Relaxed crystal structures

RuZn5 (P-62m), relaxed in r2SCAN:
{"group": "P-62m", "cell": {"a": 4.749, "c": 4.203}, "sites": [["Ru", "1a", 0, 0, 0], ["Zn", "2c", "1/3", "2/3", 0], ["Zn", "3g", 0.3313, 0, 0.5]]}

HfRh2 (Cmmm), relaxed in r2SCAN:
{"group": "Cmmm", "cell": {"a": 3.972, "b": 12.398, "c": 3.828}, "sites": [["Hf", "4i", 0, 0.3497, 0], ["Rh", "2a", 0, 0, 0], ["Rh", "2c", 0.5, 0, 0.5], ["Rh", "4j", 0, 0.1659, 0.5]]}

HfRh2 (Pnma), relaxed in r2SCAN:
{"group": "Pnma", "cell": {"a": 5.462, "b": 4.283, "c": 8.112}, "sites": [["Hf", "4c", 0.6844, 0.25, 0.1061], ["Rh", "4c", 0.0499, 0.25, 0.7262], ["Rh", "4c", 0.1702, 0.25, 0.0628]]}

PdCu8 (I4/mmm), relaxed in r2SCAN:
{"group": "I4/mmm", "cell": {"a": 7.673, "c": 3.625}, "sites": [["Pd", "2a", 0, 0, 0], ["Cu", "8h", 0.3292, 0.3292, 0], ["Cu", "8i", 0.3371, 0, 0]]}

Ti2Bi (I4/mmm), relaxed in r2SCAN:
{"group": "I4/mmm", "cell": {"a": 4.329, "c": 13.799}, "sites": [["Ti", "4c", 0, 0.5, 0], ["Ti", "4e", 0, 0, 0.1312], ["Bi", "4e", 0, 0, 0.3505]]}
